Relaxed structures from a DFT study of the aqueous equilibrium [W(OH)4(H2O)2] ⇌ [W(OH)5(H2O)]⁻ + H⁺

They can include metastable forms and fragments. Learned potentials proposed many of the starting structures.

A dissolved species (8 H, 6 O and 1 W atoms, triplet), relaxed in B3LYP-D4 in a continuum of water:
15
pbc="F F F"
W -0.109 -0.081 0.529
O -1.795 0.663 -0.212
O 1.803 -0.588 0.351
O -0.21 0.472 2.405
O -0.068 -0.929 -1.603
O -0.826 -1.859 1.155
O 0.679 1.95 -0.006
H -0.942 -2.504 0.441
H 0.127 2.469 -0.615
H 0.079 1.382 2.582
H -0.663 -0.489 -2.233
H -2.436 0.012 -0.541
H 1.975 -1.522 0.149
H 0.807 -0.944 -2.024
H 1.578 1.969 -0.377

A dissolved species (6 H, 5 O and 1 W atoms, triplet), relaxed in B3LYP-D4 in a continuum of water:
12
pbc="F F F"
W 0.469 0.008 -0.205
O 1.172 -0.252 1.587
O 2.3 0.102 -1.049
O -1.576 -0.029 0.711
O -0.066 -1.549 -1.235
O 0.144 1.801 -0.883
H 2.85 -0.683 -0.905
H -0.972 -1.877 -1.1
H -2.331 -0.067 0.099
H -0.727 2.178 -0.672
H -1.784 0.678 1.345
H 0.521 -0.309 2.307

A dissolved species (6 H, 5 O and 1 W atoms, triplet), relaxed in B3LYP-D4 in a continuum of water:
12
pbc="F F F"
W 0.435 -0.126 -0.26
O 2.021 -0.995 -1.16
O -0.618 -1.732 -0.565
O -1.333 0.859 0.698
O 0.397 1.334 -1.538
O 1.416 0.12 1.397
H -1.167 1.382 1.502
H 0.927 0.516 2.139
H 1.852 -1.897 -1.474
H -2.083 0.277 0.914
H -1.535 -1.723 -0.245
H -0.313 1.986 -1.408

A dissolved species (8 H, 6 O and 1 W atoms, triplet), relaxed in B3LYP-D4 in a continuum of water:
15
pbc="F F F"
W 0.168 0.435 0.281
O 1.568 -0.94 0.588
O 0.313 1.528 1.899
O -1.11 -1.026 1.403
O -1.584 1.014 -0.453
O 1.331 1.827 -0.602
O 0.123 -0.696 -1.714
H 2.316 -0.929 -0.03
H -0.158 1.181 2.674
H -2.006 -1.167 1.052
H -0.727 -1.912 1.524
H -1.556 1.463 -1.314
H 1.531 1.633 -1.53
H 0.555 -1.566 -1.693
H -0.763 -0.845 -2.083

A dissolved species (6 H, 5 O and 1 W atoms, triplet), relaxed in B3LYP-D4 in a continuum of water:
12
pbc="F F F"
W 0.028 0.468 0.226
O 0.138 -0.704 1.771
O 1.639 1.187 -0.59
O 0.244 -1.326 -1.095
O -1.71 0.776 -0.581
O -0.05 2.136 1.362
H 0.229 -1.654 1.585
H -2.011 0.145 -1.256
H -0.74 2.127 2.042
H 2.05 0.631 -1.273
H -0.575 -1.714 -1.449
H 0.758 -2.072 -0.74

A dissolved species (8 H, 6 O and 1 W atoms, triplet), relaxed in B3LYP-D4 in a continuum of water:
15
pbc="F F F"
W 0.026 0.511 0.227
O -1.124 1.678 1.35
O -1.589 -1.075 0.323
O 1.325 2.016 0.281
O 0.752 -0.702 1.623
O -0.744 0.797 -1.582
O 1.496 -0.621 -1.076
H 1.168 -0.73 -1.985
H -1.704 0.685 -1.668
H 2.147 1.852 -0.205
H 1.698 -0.913 1.563
H -1.982 1.291 1.585
H -1.322 -1.84 0.863
H 1.752 -1.509 -0.775
H -1.898 -1.44 -0.524

A dissolved species (8 H, 6 O and 1 W atoms, triplet), relaxed in B3LYP-D4 in a continuum of water:
15
pbc="F F F"
W 0.161 -0.378 0.279
O -0.48 -2.209 0.417
O -1.268 0.618 1.234
O 0.843 1.814 0.009
O 1.269 -0.499 1.974
O 1.812 -0.594 -0.801
O -1.003 -0.27 -1.63
H -0.155 -2.699 1.191
H -2.043 0.855 0.7
H 0.122 2.466 0.001
H 1.366 1.979 -0.793
H 0.761 -0.297 2.774
H 1.686 -0.611 -1.763
H -1.823 -0.792 -1.651
H -1.247 0.618 -1.941

A dissolved species (4 H, 4 O and 1 W atoms, singlet), relaxed in B3LYP-D4 in a continuum of water:
9
pbc="F F F"
W -0.492 0.269 -0.856
O -1.44 0.822 -2.188
O 0.855 1.594 -0.794
O 0.574 -0.305 1.079
O -1.35 -1.365 -0.452
H 1.659 1.674 -0.259
H 1.127 0.317 1.581
H 0.199 -0.929 1.723
H -1.133 -2.077 0.168

A dissolved species (8 H, 6 O and 1 W atoms, singlet), relaxed in B3LYP-D4 in a continuum of water:
15
pbc="F F F"
W 0.34 0.212 0.355
O 0.303 0.582 2.318
O -0.573 1.811 -0.217
O 0.836 -1.646 0.489
O -1.754 -0.604 0.602
O 2.189 0.964 0.297
O 0.545 -0.144 -1.868
H 0.07 -0.884 -2.278
H -1.304 1.814 -0.852
H 0.437 -2.348 -0.046
H -2.26 -0.325 1.386
H -0.514 0.323 2.778
H 2.618 0.971 -0.575
H 1.442 -0.161 -2.246
H -2.374 -0.565 -0.143

A dissolved species (8 H, 6 O and 1 W atoms, singlet), relaxed in B3LYP-D4 in a continuum of water:
15
pbc="F F F"
W 0.427 -0.42 -0.582
O -0.303 0.865 1.313
O -1.1 -1.673 0.377
O -0.799 1.145 -1.532
O 1.657 -1.249 0.783
O 0.553 -1.397 -2.018
O 1.719 1.111 -0.783
H -1.246 1.097 1.302
H 0.166 1.712 1.388
H -0.878 -2.28 1.108
H -2.008 -1.37 0.534
H -0.336 1.994 -1.659
H -1.7 1.358 -1.244
H 1.244 -1.824 1.449
H 2.604 0.928 -0.434

A dissolved species (6 H, 5 O and 1 W atoms, singlet), relaxed in B3LYP-D4 in a continuum of water:
12
pbc="F F F"
W -1.128 0.121 0.389
O -2.76 0.296 0.953
O 0.382 -0.934 -1.161
O -0.565 -1.352 1.468
O -1.078 1.527 -0.905
O 1.18 0.773 0.627
H 0.323 -1.74 1.419
H 0.967 -0.343 -1.667
H 1.829 0.05 0.688
H -0.14 -1.409 -1.828
H -0.291 1.735 -1.433
H 1.281 1.277 1.45

A dissolved species (8 H, 6 O and 1 W atoms, singlet), relaxed in B3LYP-D4 in a continuum of water:
15
pbc="F F F"
W -0.348 0.14 0.756
O -2.049 -0.911 0.501
O 0.573 -1.538 1.388
O -1.484 1.354 -0.664
O 1.712 0.897 0.45
O -0.601 1.147 2.154
O 0.244 -0.782 -1.374
H -2.333 0.971 -0.954
H -2.061 -1.759 0.969
H 0.442 -0.129 -2.065
H 2.485 0.352 0.685
H 1.96 1.398 -0.342
H -1.094 1.8 -1.431
H 1.538 -1.571 1.274
H 1.016 -1.371 -1.348

A dissolved species (6 H, 5 O and 1 W atoms, triplet), relaxed in B3LYP-D4 in a continuum of water:
12
pbc="F F F"
W 0.407 -0.227 -0.207
O 2.033 -1.13 -0.993
O -0.751 -1.764 -0.454
O -1.339 0.833 0.706
O 0.425 1.154 -1.573
O 1.394 -0.011 1.454
H -1.129 1.523 1.359
H 0.921 0.442 2.172
H 1.99 -1.262 -1.952
H -2.03 0.284 1.116
H -1.671 -1.692 -0.147
H -0.249 1.849 -1.481

A dissolved species (6 H, 5 O and 1 W atoms, triplet), relaxed in B3LYP-D4 in a continuum of water:
12
pbc="F F F"
W 0.373 -0.153 -0.327
O 1.919 -0.959 -1.344
O -0.765 -1.705 -0.583
O -1.339 0.862 0.698
O 0.375 1.296 -1.622
O 1.391 -0.013 1.321
H -1.122 1.403 1.477
H 0.939 0.395 2.079
H 2.289 -1.761 -0.944
H -2.095 0.31 0.963
H -1.672 -1.663 -0.237
H -0.293 1.988 -1.482

A dissolved species with 12 outer waters (32 H, 18 O and 1 W atoms, triplet), relaxed in B3LYP-D4 in a continuum of water:
51
pbc="F F F"
W -0.221 0.162 1.262
O -2.135 0.51 0.7
O 1.699 -0.349 1.148
O -0.342 0.771 3.094
O -0.207 -0.502 -0.929
O -0.677 -1.742 1.892
O 0.367 2.172 0.613
H -1.586 -2.025 1.701
H -0.355 2.799 0.33
H -0.374 1.748 3.217
H -0.672 0.154 -1.498
H -2.714 -0.283 0.722
H 1.842 -1.314 1.256
H 0.622 -0.779 -1.405
H 1.058 2.243 -0.106
O 2.194 2.462 -1.315
H 1.77 2.398 -2.184
H 2.729 1.63 -1.223
O -3.045 2.8 1.761
H -2.814 1.892 1.42
H -3.986 2.784 1.988
O 3.459 0.13 -0.78
H 2.856 0.004 0.009
H 3.079 -0.502 -1.428
O 0.944 -3.928 -1.33
H 1.044 -4.806 -1.729
H -0.021 -3.724 -1.354
O -1.966 1.431 -1.799
H -2.704 1.197 -2.381
H -2.221 1.114 -0.888
O -1.628 -2.859 -1.285
H -1.179 -1.984 -1.195
H -2.005 -2.859 -2.179
O -3.415 -2.004 0.672
H -2.939 -2.414 -0.086
H -4.351 -2.223 0.553
O 1.473 -3.224 1.379
H 1.377 -3.538 0.457
H 0.595 -2.796 1.583
O 1.878 -1.561 -2.289
H 1.774 -1.503 -3.251
H 1.65 -2.493 -2.046
O -0.948 3.504 3.413
H -0.391 4.095 2.885
H -1.742 3.338 2.853
O -1.562 3.808 -0.343
H -2.232 3.64 0.357
H -1.788 3.158 -1.042
O 6.071 -0.481 -0.178
H 5.136 -0.252 -0.403
H 6.603 0.2 -0.616

A dissolved species with 12 outer waters (32 H, 18 O and 1 W atoms, triplet), relaxed in B3LYP-D4 in a continuum of water:
51
pbc="F F F"
W -0.349 0.388 -0.258
O -1.891 1.102 -1.341
O 1.364 -0.479 0.265
O -0.644 1.417 1.367
O -0.061 -0.856 -2.085
O -1.458 -1.22 0.455
O 0.92 1.986 -1.03
H -1.837 -1.727 -0.279
H 0.41 2.664 -1.543
H -0.046 2.182 1.533
H -0.389 -0.443 -2.921
H -2.79 0.793 -1.083
H 1.264 -1.369 0.646
H 0.851 -1.22 -2.244
H 1.678 1.648 -1.587
O -1.444 0.245 3.668
H -2.25 -0.203 3.341
H -1.136 0.732 2.861
O 0.898 -1.258 3.767
H 1.52 -0.603 3.386
H 0.034 -0.78 3.791
O -4.45 0.454 -0.378
H -4.945 -0.209 -0.882
H -4.246 0.016 0.483
O -1.428 0.549 -3.96
H -1.723 0.89 -3.077
H -0.957 1.289 -4.371
O 0.345 -2.912 1.59
H 0.588 -2.417 2.41
H -0.389 -2.37 1.195
O -1.014 3.561 -2.065
H -1.533 2.743 -1.853
H -1.092 3.669 -3.025
O 2.5 0.696 2.387
H 3.462 0.581 2.368
H 2.162 0.295 1.539
O -3.542 -0.752 1.977
H -2.734 -0.988 1.424
H -3.978 -1.595 2.174
O 1.353 3.195 2.152
H 1.886 2.37 2.255
H 1.761 3.664 1.408
O 2.411 -1.868 -2.309
H 2.615 -2.383 -3.104
H 2.41 -2.515 -1.555
O 2.258 -3.674 -0.262
H 1.595 -3.428 0.43
H 3.091 -3.789 0.219
O 2.988 0.89 -2.316
H 3.112 1.127 -3.247
H 2.849 -0.084 -2.314

A dissolved species with 12 outer waters (32 H, 18 O and 1 W atoms, triplet), relaxed in B3LYP-D4 in a continuum of water:
51
pbc="F F F"
W -0.126 -0.454 0.21
O -2.035 -0.002 -0.24
O 1.809 -0.962 -0.009
O -0.127 0.056 2.064
O -0.21 -1.109 -1.972
O -0.668 -2.375 0.763
O 0.441 1.545 -0.492
H -0.312 -3.029 0.128
H -0.047 2.337 -0.13
H 0.074 0.996 2.305
H -0.752 -0.506 -2.519
H -2.665 -0.741 -0.099
H 2.094 -1.832 0.35
H 0.68 -1.176 -2.407
H 1.409 1.717 -0.395
O 2.386 -1.347 -2.625
H 2.788 -0.571 -3.043
H 2.387 -1.152 -1.654
O -2.078 0.993 -2.737
H -1.39 1.676 -2.725
H -2.138 0.687 -1.791
O 3.139 2.708 2.369
H 3.216 2.242 1.502
H 3.511 3.59 2.216
O 0.607 -3.273 2.913
H 0.042 -2.926 2.159
H 0.191 -4.105 3.182
O -3.295 2.342 0.376
H -2.865 1.463 0.217
H -3.721 2.548 -0.486
O -0.936 3.575 0.549
H -0.925 4.436 0.107
H -1.871 3.227 0.481
O -3.329 -2.425 0.558
H -2.34 -2.529 0.662
H -3.571 -3.023 -0.165
O -4.304 2.642 -2.248
H -3.556 2.088 -2.57
H -4.163 3.511 -2.652
O 0.779 -4.196 -1.006
H 1.511 -4.03 -0.37
H 0.953 -3.589 -1.741
O 2.538 -3.471 1.015
H 3.425 -3.739 1.295
H 1.96 -3.502 1.82
O 0.407 2.65 2.817
H -0.031 3.115 2.072
H 1.375 2.741 2.652
O 3.111 1.358 -0.019
H 3.796 1.417 -0.702
H 2.824 0.404 0.015

A dissolved species with 12 outer waters (32 H, 18 O and 1 W atoms, triplet), relaxed in B3LYP-D4 in a continuum of water:
51
pbc="F F F"
W -0.448 -0.383 0.423
O -2.113 0.225 -0.517
O 1.431 -0.739 0.923
O -0.859 0.687 2.094
O 0.058 -1.505 -1.439
O -1.269 -1.952 1.34
O 0.426 1.41 -0.538
H -1.425 -2.719 0.757
H 0.038 1.693 -1.404
H -1.143 1.604 1.895
H -0.361 -1.117 -2.257
H -2.534 -0.416 -1.128
H 1.839 -1.549 0.581
H 1.042 -1.484 -1.623
H 1.413 1.382 -0.661
O -1.642 -3.636 -1.022
H -1.423 -4.531 -1.321
H -0.87 -3.076 -1.258
O -2.734 2.695 -0.998
H -3.683 2.806 -1.16
H -2.589 1.713 -0.8
O -1.729 3.362 1.497
H -2.107 3.228 0.596
H -0.942 3.91 1.356
O 3.098 1.255 -0.748
H 3.548 1.956 -1.243
H 3.315 1.411 0.212
O 1.408 1.182 3.51
H 0.576 1.018 2.987
H 1.625 0.294 3.877
O -3.235 -1.698 -2.363
H -2.788 -2.471 -1.959
H -2.564 -1.322 -2.97
O -1.071 -0.405 -3.619
H -1 0.567 -3.456
H -0.642 -0.571 -4.472
O -0.819 2.201 -2.837
H -0.472 2.935 -3.368
H -1.599 2.553 -2.34
O 3.537 1.658 1.886
H 3.831 2.556 2.097
H 2.734 1.505 2.456
O 2.689 -1.277 -1.855
H 2.909 -0.388 -1.49
H 2.954 -1.244 -2.787
O -0.529 -2.49 3.852
H -0.812 -2.327 2.908
H -0.574 -3.451 3.969
O 1.909 -1.411 4.419
H 2.552 -1.798 3.806
H 1.047 -1.846 4.191

A dissolved species with 12 outer waters (32 H, 18 O and 1 W atoms, triplet), relaxed in B3LYP-D4 in a continuum of water:
51
pbc="F F F"
W -0.397 0.217 0.493
O -2.186 0.787 -0.244
O 1.518 -0.335 0.594
O -0.594 1.027 2.256
O -0.341 -0.786 -1.487
O -1.02 -1.629 1.153
O 0.348 2.134 -0.288
H -1.183 -1.747 2.113
H -0.374 2.8 -0.368
H -0.576 2.013 2.31
H -0.648 -0.227 -2.236
H -2.949 0.164 -0.238
H 1.643 -1.284 0.775
H 0.429 -1.345 -1.778
H 0.808 2.085 -1.177
O 3.154 -0.072 -1.507
H 4.102 0.042 -1.269
H 2.637 -0.094 -0.655
O -1.469 -2.173 3.907
H -0.839 -1.495 4.255
H -1.05 -3.026 4.094
O 1.769 -2.311 -2.101
H 2.45 -1.595 -2.02
H 1.844 -2.664 -3
O -2.061 3.443 -0.094
H -2.336 2.49 -0.181
H -2.541 3.941 -0.772
O 1.035 -3.333 0.513
H 0.241 -2.78 0.731
H 1.247 -3.113 -0.414
O -1.757 1.053 -2.94
H -2.017 1.118 -1.987
H -1.289 1.882 -3.126
O -2.723 -3.107 -0.209
H -2.299 -3.306 -1.058
H -2.046 -2.564 0.299
O 0.158 -0.073 4.58
H 1.101 -0.282 4.51
H -0.075 0.367 3.717
O -0.851 3.804 2.369
H -0.02 4.279 2.219
H -1.318 3.836 1.504
O 1.676 1.92 -2.575
H 2.288 1.193 -2.287
H 1.108 1.52 -3.252
O -4.374 -0.948 -0.342
H -3.854 -1.792 -0.375
H -4.793 -0.874 -1.212
O 5.824 0.256 -0.831
H 6.217 1.052 -1.225
H 6.386 -0.471 -1.143

A dissolved species with 12 outer waters (32 H, 18 O and 1 W atoms, triplet), relaxed in B3LYP-D4 in a continuum of water:
51
pbc="F F F"
W 0.721 -0.055 0.172
O -1.193 0.341 -0.203
O 2.668 -0.41 -0.124
O 0.678 0.09 2.113
O 0.7 -0.151 -2.089
O 0.341 -2.09 0.282
O 1.205 2.073 0
H -0.082 -2.416 -0.534
H 0.443 2.671 -0.211
H 0.566 1.009 2.457
H 0.309 0.686 -2.491
H -1.82 -0.4 -0.354
H 2.899 -1.358 -0.038
H 1.587 -0.252 -2.471
H 1.886 2.308 -0.697
O -0.313 2.085 -3.062
H -0.585 2.659 -2.309
H -1.121 1.936 -3.576
O -0.95 -2.504 -2.357
H -0.436 -1.677 -2.438
H -1.76 -2.241 -1.866
O -3.057 -1.687 -0.739
H -3.257 -2.226 0.073
H -3.914 -1.395 -1.084
O -0.13 2.592 3.022
H -0.903 2.589 2.409
H 0.419 3.334 2.725
O -3.451 -3.159 1.501
H -2.522 -3.226 1.862
H -3.949 -2.664 2.169
O -2.167 2.374 1.16
H -1.889 1.541 0.671
H -3.111 2.282 1.355
O -0.022 -1.499 4.183
H 0.241 -0.9 3.434
H -0.723 -1.022 4.651
O 2.896 2.807 -1.926
H 3.405 1.979 -2.13
H 2.338 2.961 -2.703
O -0.861 3.638 -0.821
H -1.51 3.374 -0.122
H -0.766 4.601 -0.765
O 2.738 -3.253 0.407
H 2.846 -3.82 -0.371
H 1.794 -2.928 0.362
O -0.889 -3.353 2.29
H -0.429 -2.893 1.532
H -0.67 -2.784 3.062
O 4.191 0.447 -2.131
H 3.971 -0.098 -2.901
H 3.636 0.084 -1.382

A dissolved species (5 H, 5 O and 1 W atoms, charge -1, triplet), relaxed in B3LYP-D4 in a continuum of water:
11
pbc="F F F"
W -0.029 0.004 -0.122
O -0.764 1.228 1.401
O 1.052 -0.977 1.176
O -1.896 -0.477 -0.425
O 0.758 1.471 -1.139
O 0.668 -1.192 -1.684
H -0.097 1.505 2.046
H 1.028 -0.603 2.074
H -2.518 0.005 0.147
H 1.174 1.179 -1.97
H 0.623 -2.141 -1.504

A dissolved species (7 H, 6 O and 1 W atoms, charge -1, triplet), relaxed in B3LYP-D4 in a continuum of water:
14
pbc="F F F"
W -0.095 0.109 0.438
O -2.164 -0.088 0.658
O 1.977 0.35 0.255
O -0.043 0.412 2.372
O -0.349 -0.273 -1.834
O 0.19 -1.866 0.322
O -0.254 1.967 -0.279
H -0.625 -2.373 0.173
H 0.598 2.409 -0.423
H 0.853 0.551 2.72
H 0.22 -0.981 -2.179
H -2.624 -0.246 -0.179
H 2.457 -0.488 0.317
H -0.143 0.517 -2.361

A dissolved species (3 H, 4 O and 1 W atoms, charge -1, triplet), relaxed in B3LYP-D4 in a continuum of water:
8
pbc="F F F"
W 0.106 -0.401 -0.128
O -1.549 0.694 0.284
O 0.231 -1.848 -1.125
O -0.062 -0.937 1.785
O 0.648 1.195 -1.193
H -1.719 1.373 -0.387
H 0.752 -1.302 2.166
H 1.593 1.225 -1.404

A dissolved species (7 H, 6 O and 1 W atoms, charge -1, triplet), relaxed in B3LYP-D4 in a continuum of water:
14
pbc="F F F"
W -0.103 0.156 0.421
O -2.194 0.228 0.445
O 1.992 0.13 0.416
O -0.002 0.577 2.327
O -0.179 -0.36 -1.843
O -0.193 -1.84 0.446
O -0.137 1.97 -0.415
H 0.674 -2.271 0.383
H 0.74 2.306 -0.657
H 0.907 0.641 2.664
H -0.643 0.312 -2.37
H -2.599 -0.625 0.659
H 2.375 -0.025 -0.459
H -0.637 -1.199 -2.019

A dissolved species (5 H, 5 O and 1 W atoms, charge -1, triplet), relaxed in B3LYP-D4 in a continuum of water:
11
pbc="F F F"
W 0.089 0.042 0.073
O -1.709 0.535 -0.509
O 0.329 -1.101 1.637
O 1.654 0.687 -0.896
O 0.115 1.602 1.458
O 0.12 -1.537 -1.292
H -2.1 -0.089 -1.144
H 0.393 -0.602 2.469
H 1.943 0.086 -1.604
H -0.153 2.459 1.096
H -0.68 -2.083 -1.289

A dissolved species (5 H, 5 O and 1 W atoms, charge -1, triplet), relaxed in B3LYP-D4 in a continuum of water:
11
pbc="F F F"
W -0.137 -0.039 0.005
O 0.974 -1.629 -0.211
O -1.299 -0.677 -1.607
O 0.98 0.593 1.652
O -1.714 -0.09 1.153
O 0.344 1.607 -0.928
H 1.709 -1.673 0.424
H -0.841 -1.295 -2.195
H 1.572 1.334 1.457
H -1.536 0.196 2.065
H -0.052 1.672 -1.814

A dissolved species (5 H, 5 O and 1 W atoms, charge -1, triplet), relaxed in B3LYP-D4 in a continuum of water:
11
pbc="F F F"
W 0.058 0.004 -0.115
O -0.713 -0.501 -1.835
O -0.859 1.304 1.017
O 1.103 1.574 -1.011
O -0.998 -1.592 0.725
O 1.748 -0.779 0.469
H -0.418 0.072 -2.564
H -1.517 0.903 1.609
H 0.691 2.44 -0.876
H -0.739 -1.805 1.633
H 1.645 -1.62 0.947

A dissolved species (7 H, 6 O and 1 W atoms, charge -1, triplet), relaxed in B3LYP-D4 in a continuum of water:
14
pbc="F F F"
W -0.361 -0.155 -0.238
O -0.219 -1.416 1.427
O -0.527 1.059 -1.931
O 1.639 0.897 0.267
O -2.065 -0.943 -0.799
O 0.971 -1.364 -1.106
O -0.964 1.298 0.997
H -2.392 -1.631 -0.196
H 1.2 -2.144 -0.576
H 0.216 1.67 -2.038
H 2.4 0.294 0.211
H 1.669 1.281 1.159
H -0.954 2.183 0.599
H -0.612 -1.029 2.223

A dissolved species (7 H, 6 O and 1 W atoms, charge -1, triplet), relaxed in B3LYP-D4 in a continuum of water:
14
pbc="F F F"
W -0.329 -0.146 -0.127
O -0.208 -1.596 1.382
O -0.402 1.323 -1.617
O 1.62 0.813 0.711
O -1.97 -0.952 -0.825
O 1.074 -1.149 -1.131
O -1.056 1.187 1.167
H -2.299 -0.502 -1.621
H 1.407 -1.94 -0.677
H 0.016 1.046 -2.445
H 2.4 0.268 0.519
H 1.61 0.927 1.676
H -1.149 2.085 0.813
H -0.712 -1.364 2.175

A dissolved species (7 H, 6 O and 1 W atoms, charge -1, triplet), relaxed in B3LYP-D4 in a continuum of water:
14
pbc="F F F"
W -0.395 -0.095 -0.203
O -0.252 -1.465 1.373
O -0.523 1.269 -1.787
O 1.679 0.816 0.333
O -2.147 -0.808 -0.701
O 0.843 -1.237 -1.273
O -0.894 1.332 1.101
H -2.444 -1.523 -0.114
H 1.183 -2.011 -0.797
H 0.232 1.223 -2.391
H 2.407 0.176 0.274
H 1.713 1.174 1.235
H -0.964 2.218 0.713
H -0.44 -1.069 2.236

A dissolved species (1 H, 3 O and 1 W atoms, charge -1, singlet), relaxed in B3LYP-D4 in a continuum of water:
5
pbc="F F F"
W 0.402 0.206 -0.232
O 0.432 1.94 0.049
O -0.894 -1.023 0.443
O 1.71 -0.377 -1.248
H -1.649 -0.746 0.988

A dissolved species (3 H, 4 O and 1 W atoms, charge -1, singlet), relaxed in B3LYP-D4 in a continuum of water:
8
pbc="F F F"
W -0.214 0.44 -0.475
O -1.827 -0.038 0.466
O 1.567 0.621 -1.191
O -0.991 1.557 -1.593
O 0.736 -0.784 0.831
H -1.864 -0.675 1.195
H 2.294 0.114 -0.799
H 0.299 -1.235 1.567

A dissolved species (5 H, 5 O and 1 W atoms, charge -1, singlet), relaxed in B3LYP-D4 in a continuum of water:
11
pbc="F F F"
W -0.519 -0.14 0.29
O -0.915 0.464 -1.606
O -1.633 -1.272 1.039
O 0.819 -1.433 -0.819
O -1.184 1.707 0.826
O 1.103 0.439 1.378
H -0.715 2.05 1.605
H 1.882 -0.127 1.274
H 0.796 -1.423 -1.793
H -1.379 1.316 -1.633
H 1.745 -1.582 -0.561

A dissolved species (3 H, 4 O and 1 W atoms, charge -1, singlet), relaxed in B3LYP-D4 in a continuum of water:
8
pbc="F F F"
W 0.109 0.191 0.026
O -0.997 -1.361 -0.452
O 1.476 -0.565 -1.139
O 0.705 1.845 0.008
O -1.029 0.379 1.598
H -1.751 -1.479 -1.043
H 2.325 -0.105 -1.221
H -0.839 1.095 2.223

A dissolved species (3 H, 4 O and 1 W atoms, charge -1, singlet), relaxed in B3LYP-D4 in a continuum of water:
8
pbc="F F F"
W 0.848 0.677 -0.157
O 1.703 2.21 -0.167
O -0.933 1.166 -0.805
O 2.06 -0.598 0.096
O -0.531 -1.178 0.376
H -1.635 0.551 -1.063
H -0.103 -1.822 0.964
H -1.409 -1.006 0.756

A dissolved species with 12 outer waters (31 H, 18 O and 1 W atoms, charge -1, triplet), relaxed in B3LYP-D4 in a continuum of water:
50
pbc="F F F"
W 0.13 0.434 1.101
O -1.933 0.202 1.461
O 2.209 0.619 0.754
O 0.375 0.613 3.024
O -0.155 0.151 -1.167
O 0.412 -1.546 0.893
O -0.284 2.312 0.602
H -0.401 -2.092 0.797
H 0.384 2.838 0.112
H 1.293 0.829 3.285
H 0.57 -0.414 -1.53
H -2.129 -0.568 2.014
H 2.592 -0.252 0.569
H -0.239 0.952 -1.751
O -3.142 2.377 2.504
H -2.684 1.568 2.144
H -3.165 2.983 1.749
O -0.589 2.344 -2.68
H -1.407 2.595 -2.17
H -0.861 2.233 -3.603
O 1.692 -1.827 -1.499
H 1.325 -2.574 -1.994
H 1.299 -1.902 -0.593
O -1.716 -3.288 0.318
H -1.038 -3.966 0.1
H -1.917 -2.822 -0.523
O -3.756 0.399 -0.466
H -3.098 0.286 0.281
H -3.453 -0.26 -1.12
O -2.229 -1.581 -1.842
H -2.149 -1.828 -2.775
H -1.481 -0.963 -1.667
O 3.47 2.173 -0.962
H 2.99 1.559 -0.325
H 3.633 1.639 -1.754
O 0.406 -5.096 0.013
H 1.056 -4.605 0.574
H 0.8 -5.108 -0.872
O 2.006 -3.559 1.68
H 1.506 -2.73 1.449
H 2.904 -3.414 1.347
O -2.501 2.86 -0.856
H -3.026 2.027 -0.804
H -1.746 2.697 -0.23
O 3.182 1.387 3.111
H 3.78 0.697 3.436
H 2.925 1.095 2.189
O 1.312 3.84 -1.229
H 0.727 3.408 -1.885
H 2.125 3.279 -1.21

A dissolved species with 12 outer waters (31 H, 18 O and 1 W atoms, charge -1, triplet), relaxed in B3LYP-D4 in a continuum of water:
50
pbc="F F F"
W 0.246 0.734 0.285
O -1.678 -0.027 0.6
O 2.173 1.559 -0.035
O 0.463 0.823 2.246
O -0.048 0.564 -1.942
O 1.079 -1.058 0.003
O -0.587 2.531 -0.02
H 0.479 -1.826 0.037
H 0.046 3.233 -0.246
H 1.291 1.267 2.532
H 0.539 -0.126 -2.355
H -2.221 -0.021 -0.206
H 2.782 0.934 -0.457
H 0.065 1.411 -2.47
O -1.821 1.455 3.628
H -0.986 1.24 3.145
H -2.517 1.143 3.031
O -2.446 3.033 -1.924
H -1.844 2.859 -1.153
H -2.759 2.138 -2.162
O 1.652 -3.619 2.156
H 1.187 -2.905 2.666
H 1.707 -4.37 2.766
O 2.943 2.21 2.421
H 3.68 1.645 2.696
H 2.783 1.983 1.459
O 1.598 -1.456 -2.627
H 1.68 -1.386 -1.644
H 0.95 -2.193 -2.725
O -2.775 0.2 -2.196
H -3.083 -0.425 -2.869
H -1.792 0.192 -2.253
O -0.384 -3.667 0.261
H 0.373 -3.784 0.882
H -1.089 -3.25 0.81
O 0.185 -1.685 3.421
H 0.361 -0.792 3.042
H -0.677 -1.931 3.015
O 0.073 2.878 -3.247
H -0.824 3.112 -2.922
H 0.698 3.336 -2.635
O -2.054 -2.22 1.882
H -1.971 -1.336 1.375
H -2.987 -2.32 2.122
O -0.365 -3.408 -2.467
H -0.21 -4.292 -2.831
H -0.361 -3.53 -1.486
O 1.791 3.821 -1.328
H 2.592 4.356 -1.419
H 2.062 2.971 -0.864

A dissolved species with 12 outer waters (31 H, 18 O and 1 W atoms, charge -1, triplet), relaxed in B3LYP-D4 in a continuum of water:
50
pbc="F F F"
W -0.384 0.826 0.323
O -2.391 0.457 -0.199
O 1.618 1.205 0.812
O -0.917 1.569 2.073
O 0.251 -0.056 -1.605
O -0.286 -1.102 0.972
O -0.535 2.503 -0.751
H -1.166 -1.447 1.224
H 0.3 2.93 -1.007
H -0.178 1.96 2.585
H 0.315 -1.043 -1.598
H -2.896 1.281 -0.313
H 2.239 0.461 0.658
H 1.106 0.29 -1.991
O 3.447 -0.942 0.522
H 3.315 -1.448 -0.312
H 2.936 -1.439 1.202
O 0.37 -2.738 -1.063
H -0.49 -3.093 -1.4
H 0.15 -2.276 -0.213
O -3.086 3.328 -0.878
H -2.113 3.127 -0.914
H -3.374 3.328 -1.802
O -2.092 -3.486 -1.998
H -2.443 -2.564 -2.124
H -2.641 -3.872 -1.3
O 1.753 -2.046 2.422
H 0.953 -1.724 1.92
H 1.677 -3.011 2.426
O 1.635 2.324 3.195
H 1.864 3.256 3.07
H 1.753 1.902 2.292
O 2.483 0.969 -2.661
H 3.248 0.411 -2.452
H 2.584 1.768 -2.083
O -2.921 -0.93 -2.374
H -2.695 -0.389 -1.553
H -2.353 -0.572 -3.072
O -3.141 -1.47 1.516
H -3.022 -1.001 2.371
H -3.004 -0.745 0.848
O 2.398 3.022 -0.9
H 3.158 3.538 -0.595
H 2.173 2.373 -0.159
O -2.487 0.134 3.728
H -1.926 0.711 3.141
H -3.199 0.711 4.041
O 2.983 -2.458 -1.799
H 3.004 -1.923 -2.606
H 2.025 -2.612 -1.624
